Relaxed surfaces of CdZnBr4 (I41cd)

Miller indices refer to the conventional cell with roughly a = 11.4 Å, c = 22.6 Å. A slab's termination, or an adsorbate's site, needn't be the most stable one. Unless it was free, the lattice is the bulk crystal's, which may come from another functional.

A (100) slab (64 Br, 16 Cd and 16 Zn atoms), relaxed in r2SCAN+rVV10:
96
Lattice="11.336 0 0 0 22.8769 0 0 0 26.0128" pbc="T T F"
Br 8.227 3.042 7.188
Br 8.881 8.542 7.245
Br 0.079 11.322 7.226
Br 3.109 14.481 7.188
Br 2.455 19.98 7.245
Br 11.257 22.76 7.226
Br 5.584 5.745 7.259
Br 5.752 17.184 7.259
Cd 9.704 1.584 8.551
Cd 1.632 13.023 8.551
Cd 7.287 7.175 8.743
Zn 10.091 10.052 8.74
Cd 4.049 18.613 8.743
Zn 1.245 21.49 8.74
Zn 4.695 4.7 9.138
Zn 6.641 16.138 9.138
Br 0.034 3.056 10.02
Br 5.668 8.787 10.02
Br 8.475 11.367 9.972
Br 11.302 14.494 10.02
Br 5.668 20.226 10.02
Br 2.861 22.806 9.972
Br 2.806 5.686 10.105
Br 8.53 17.125 10.105
Br 5.696 2.9 10.242
Br 0.035 8.637 10.25
Br 2.941 11.405 10.246
Br 5.64 14.339 10.242
Br 11.301 20.075 10.25
Br 8.395 22.843 10.246
Br 8.637 5.652 10.36
Br 2.699 17.09 10.36
Cd 1.357 1.426 11.517
Cd 9.979 12.864 11.517
Cd 4.294 7.3 11.645
Zn 1.44 10.115 11.561
Cd 7.042 18.738 11.645
Zn 9.897 21.553 11.561
Zn 7.134 4.303 11.668
Zn 4.202 15.742 11.668
Br 8.577 2.883 12.941
Br 0.08 5.666 12.917
Br 8.365 8.703 12.901
Br 5.779 11.406 12.899
Br 2.759 14.321 12.941
Br 11.256 17.105 12.917
Br 2.971 20.141 12.901
Br 5.557 22.844 12.899
Br 2.909 2.883 13.072
Br 5.748 5.666 13.096
Br 2.697 8.703 13.112
Br 0.111 11.406 13.114
Br 8.427 14.321 13.072
Br 5.588 17.105 13.096
Br 8.639 20.141 13.112
Br 11.225 22.844 13.114
Zn 1.466 4.303 14.345
Zn 9.87 15.742 14.345
Cd 9.962 7.3 14.368
Cd 1.374 18.738 14.368
Cd 7.025 1.426 14.496
Zn 7.108 10.115 14.451
Cd 4.311 12.864 14.496
Zn 4.229 21.553 14.451
Br 2.969 5.652 15.653
Br 8.367 17.09 15.653
Br 0.028 2.9 15.771
Br 5.703 8.637 15.763
Br 8.609 11.405 15.766
Br 11.308 14.339 15.771
Br 5.633 20.075 15.763
Br 2.727 22.843 15.766
Br 8.474 5.686 15.908
Br 2.862 17.125 15.908
Br 5.702 3.056 15.993
Br 0 8.787 15.992
Br 2.807 11.367 16.041
Br 5.634 14.494 15.993
Br 0 20.226 15.992
Br 8.529 22.806 16.041
Zn 10.363 4.7 16.875
Zn 0.973 16.138 16.875
Cd 1.619 7.175 17.27
Zn 4.423 10.052 17.273
Cd 9.718 18.613 17.27
Zn 6.913 21.49 17.273
Cd 4.036 1.584 17.461
Cd 7.3 13.023 17.461
Br 2.559 3.042 18.825
Br 11.252 5.745 18.754
Br 3.213 8.542 18.768
Br 5.747 11.322 18.787
Br 8.777 14.481 18.825
Br 0.084 17.184 18.754
Br 8.123 19.98 18.768
Br 5.589 22.76 18.787

A (112) slab (64 Br, 16 Cd and 16 Zn atoms), relaxed in r2SCAN+rVV10 with the first 48 atoms held:
96
Lattice="13.9675 0 0 0 16.0316 0 0 0 25.8468" pbc="T T F"
Cd 10.568 2.023 10.442
Cd 3.585 10 10.442
Zn 0.132 12.033 10.422
Cd 3.594 14.047 10.428
Cd 10.578 14.008 10.428
Zn 7.116 16.022 10.422
Br 4.844 0.153 11.244
Br 1.226 1.855 11.204
Br 8.182 5.888 11.216
Br 1.199 6.136 11.216
Br 8.21 10.168 11.204
Br 11.827 11.871 11.244
Br 8.114 1.986 11.341
Br 11.762 4.161 11.338
Br 4.778 7.863 11.338
Br 1.131 10.038 11.341
Br 1.132 14.035 11.312
Br 8.116 14.02 11.312
Br 11.91 0 11.372
Br 4.926 4.008 11.372
Br 11.91 8.016 11.372
Br 4.926 12.024 11.372
Cd 2.428 3.999 12.092
Cd 9.412 8.024 12.092
Zn 11.764 3.998 13.754
Zn 4.78 8.025 13.754
Br 12.942 1.996 14.391
Br 5.985 6.03 14.38
Br 12.968 5.994 14.38
Br 5.958 10.027 14.391
Br 2.598 12.081 14.448
Br 9.582 15.974 14.448
Br 5.891 2.128 14.486
Br 12.875 9.896 14.486
Br 5.889 13.879 14.516
Br 12.873 14.176 14.516
Br 2.489 0 14.558
Br 9.473 4.008 14.558
Br 2.489 8.016 14.558
Br 9.473 12.024 14.558
Br 2.423 3.951 14.698
Br 9.407 8.073 14.698
Cd 0.151 12.032 15.343
Cd 7.134 16.023 15.343
Zn 3.653 1.973 15.363
Zn 10.637 10.05 15.363
Zn 10.626 13.997 15.378
Zn 3.643 14.058 15.378
Zn 2.4 12.031 7.744
Zn 9.384 16.024 7.744
Br 10.51 2.026 7.788
Br 7.122 4.127 7.845
Br 0.138 7.897 7.845
Br 3.526 9.998 7.788
Br 3.558 14.042 7.766
Br 10.542 14.013 7.766
Br 3.472 1.909 7.882
Br 10.426 5.85 7.941
Br 3.442 6.173 7.941
Br 10.456 10.115 7.882
Br 0.033 0.029 7.953
Br 7.048 0.027 7.981
Br 0.058 3.964 8.042
Br 7.041 8.059 8.042
Br 0.064 11.997 7.981
Br 7.017 11.995 7.953
Zn 1.167 1.874 8.752
Cd 4.677 4.025 8.781
Zn 1.194 5.927 8.808
Zn 8.178 6.097 8.808
Cd 11.661 7.998 8.781
Zn 8.151 10.15 8.752
Cd 13.084 1.743 17.032
Zn 9.571 4.026 16.989
Cd 13.064 5.902 16.987
Cd 6.08 6.122 16.987
Zn 2.587 7.998 16.989
Cd 6.1 10.28 17.032
Br 3.606 2.143 17.797
Br 7.283 3.942 17.803
Br 0.3 8.082 17.803
Br 10.59 9.881 17.797
Br 3.558 13.764 17.79
Br 10.542 14.291 17.79
Br 10.56 2.027 17.86
Br 3.601 5.997 17.862
Br 10.585 6.027 17.862
Br 3.577 9.997 17.86
Br 7.26 12.312 17.915
Br 0.276 15.743 17.915
Br 7.312 0.111 17.992
Br 0.329 11.912 17.992
Br 0.301 3.891 18.055
Br 7.285 8.133 18.055
Cd 11.773 12.112 18.106
Cd 4.789 15.943 18.106

A (101) slab (64 Br, 16 Cd and 16 Zn atoms), relaxed in r2SCAN+rVV10 with the first 72 atoms held:
96
Lattice="11.336 0 0 -5.668 12.7657 0 0 0 38.783" pbc="T T F"
Br 5.586 1.358 12.269
Br -2.741 7.736 12.279
Br -0.082 1.275 12.436
Br 2.741 7.663 12.426
Zn 4.266 5.891 13.006
Zn -1.389 12.255 13.045
Br 8.65 4.035 13.624
Br 2.982 3.975 13.745
Br 0 10.365 13.673
Br 5.668 10.515 13.747
Cd 7.105 2.043 14.285
Cd 7.093 8.414 14.31
Br 2.742 0.124 14.793
Br -0.118 6.496 14.816
Br 8.594 0.02 15.004
Br 5.55 6.414 14.981
Zn -1.402 4.608 15.596
Zn 1.389 11.01 15.557
Br 2.902 9.196 16.091
Br 0 2.724 16.212
Br 5.668 2.873 16.287
Br -2.766 9.064 16.357
Cd 4.231 0.778 16.839
Cd 1.425 7.173 16.814
Br 5.75 11.607 17.347
Br 8.409 5.219 17.357
Br 2.927 5.146 17.505
Br 0.082 11.524 17.514
Zn 1.402 3.375 18.085
Zn -4.279 9.738 18.124
Br 8.354 1.519 18.703
Br 2.686 1.459 18.824
Br 5.668 7.848 18.752
Br 0 7.998 18.826
Cd -1.425 5.897 19.389
Cd 4.231 12.293 19.364
Br 5.786 3.979 19.895
Br -2.742 10.374 19.872
Br 0.118 3.897 20.06
Br 2.742 10.269 20.083
Zn 4.279 8.493 20.636
Zn 7.07 2.091 20.675
Br 2.766 6.679 21.17
Br 5.668 0.207 21.291
Br 0 0.357 21.365
Br -2.902 6.547 21.436
Cd 4.243 4.657 21.893
Cd -4.231 11.027 21.917
Br 8.595 2.703 22.436
Br -0.082 9.09 22.426
Br 2.741 2.63 22.583
Br 5.586 9.008 22.593
Zn 4.266 0.858 23.163
Zn -1.389 7.222 23.202
Br 0 5.332 23.83
Br 2.982 11.768 23.782
Br 5.668 5.481 23.905
Br -2.686 11.708 23.903
Cd 1.437 9.776 24.443
Cd 7.093 3.381 24.467
Br -0.118 1.463 24.973
Br -2.926 7.857 24.95
Br 5.55 1.381 25.138
Br 2.926 7.752 25.161
Zn 1.389 5.977 25.715
Zn 4.266 12.34 25.754
Br 2.902 4.163 26.248
Br 5.668 10.456 26.37
Br 0 10.606 26.444
Br 8.57 4.031 26.514
Cd 1.425 2.14 26.971
Cd -1.437 8.511 26.996
Br -0.148 3.822 7.211
Zn 0.897 2.188 8.509
Br 8.187 6.557 8.497
Br 11.211 0.087 8.675
Cd -1.661 4.617 9.327
Br 2.813 2.616 9.745
Br 5.744 9.069 9.745
Br 8.295 2.499 9.935
Zn 9.789 0.725 10.621
Zn 7.014 7.19 10.56
Br 0.084 5.524 11.002
Br 2.652 11.642 10.97
Br 5.641 5.267 11.104
Cd 4.22 9.698 11.8
Cd 1.314 3.419 11.898
Br 8.412 0.175 27.469
Br 2.917 0.091 27.638
Br 0.107 6.519 27.663
Zn -4.311 11.132 28.291
Br -3.069 9.135 28.921
Br 0.098 2.927 29.049
Cd 9.784 0.962 29.623
Br 5.686 11.65 30.181
Br 8.121 1.488 31.424

A (110) slab (64 Br, 16 Cd and 16 Zn atoms), relaxed in r2SCAN+rVV10 with the first 44 atoms held:
96
Lattice="13.9675 0 0 -4.7671 13.1288 0 0 0 30.6597" pbc="T T F"
Br 1.032 11.503 11.198
Cd -1.173 5.726 11.302
Br -1.166 8.339 11.34
Zn 5.859 0.777 11.353
Br -2.373 11.381 13.173
Cd 9.351 0.812 13.317
Br 4.706 1.596 13.326
Br 11.799 1.706 13.269
Br 0.159 4.782 13.326
Zn 9.332 5.733 13.316
Br 9.306 8.161 13.326
Zn -2.37 8.965 13.335
Cd 2.261 10.627 13.334
Br 4.759 11.347 13.326
Br 2.256 8.021 13.383
Br 7.06 4.91 13.479
Br 3.443 4.951 15.181
Br 5.724 8.233 15.206
Zn 5.87 0.792 15.299
Br 1.191 1.764 15.322
Br 10.331 4.814 15.312
Cd -1.182 5.712 15.349
Br -1.193 8.328 15.338
Br 7.947 11.378 15.348
Cd -3.566 12.277 15.31
Zn 3.486 7.356 15.361
Br 8.108 1.669 15.454
Br 1.059 11.515 15.478
Br 4.677 11.475 17.181
Br 4.64 1.456 17.277
Br 11.69 1.596 17.334
Zn 0.013 2.4 17.324
Cd 4.645 4.062 17.325
Br 7.143 4.782 17.334
Cd 6.967 7.376 17.342
Br 2.322 8.161 17.334
Br -2.224 11.347 17.334
Zn 6.949 12.297 17.343
Br 9.415 8.271 17.391
Br 0.011 4.817 17.486
Br 1.218 1.775 19.319
Zn 3.476 7.341 19.307
Cd -3.556 12.291 19.357
Br 3.415 4.938 19.462
Br 11.813 4.162 6.402
Br 5.473 8.994 6.994
Br 1.247 1.934 7.182
Br 4.092 5.474 7.597
Zn -0.794 3.027 7.809
Cd 6.488 6.992 8.255
Br 9.121 8.042 8.54
Br -2.419 11.392 9.001
Br 7.378 4.7 9.139
Zn 4.364 9.508 9.119
Br 0.298 5.087 9.195
Cd 2.321 0.879 9.314
Br 11.844 1.641 9.329
Br 4.805 1.695 9.379
Zn 2.666 6.019 9.375
Br 2.229 8.383 9.472
Br 4.519 11.741 9.542
Cd 9.326 10.263 9.7
Br 5.838 8.07 10.775
Br 8.061 1.756 11.25
Cd 5.915 5.341 11.195
Zn 12.894 0.814 11.301
Br 10.342 4.89 11.29
Br 3.373 4.876 11.397
Br 7.96 11.497 11.46
Br 1.196 1.58 11.556
Br -1.188 8.144 19.104
Br 10.344 4.933 19.2
Br 0.99 11.44 19.263
Zn 10.51 7.378 19.359
Br 5.678 8.32 19.41
Br 7.958 11.455 19.369
Cd 3.531 11.906 19.465
Br 8.222 1.506 19.884
Cd 11.71 3.699 20.959
Br 6.903 5.177 21.118
Br 4.613 1.818 21.188
Cd -0.062 7.444 21.346
Br 9.46 8.205 21.331
Br 2.422 8.26 21.281
Zn 0.282 12.583 21.285
Zn 6.748 2.944 21.541
Br 4.994 11.264 21.52
Br -2.085 11.652 21.465
Br -0.036 4.828 21.658
Br 11.505 1.478 22.12
Cd 8.871 0.427 22.405
Zn -3.178 9.592 22.851
Br 1.708 12.038 23.063
Br -1.136 8.498 23.478
Br 7.857 2.43 23.666
Br 9.429 10.726 24.258
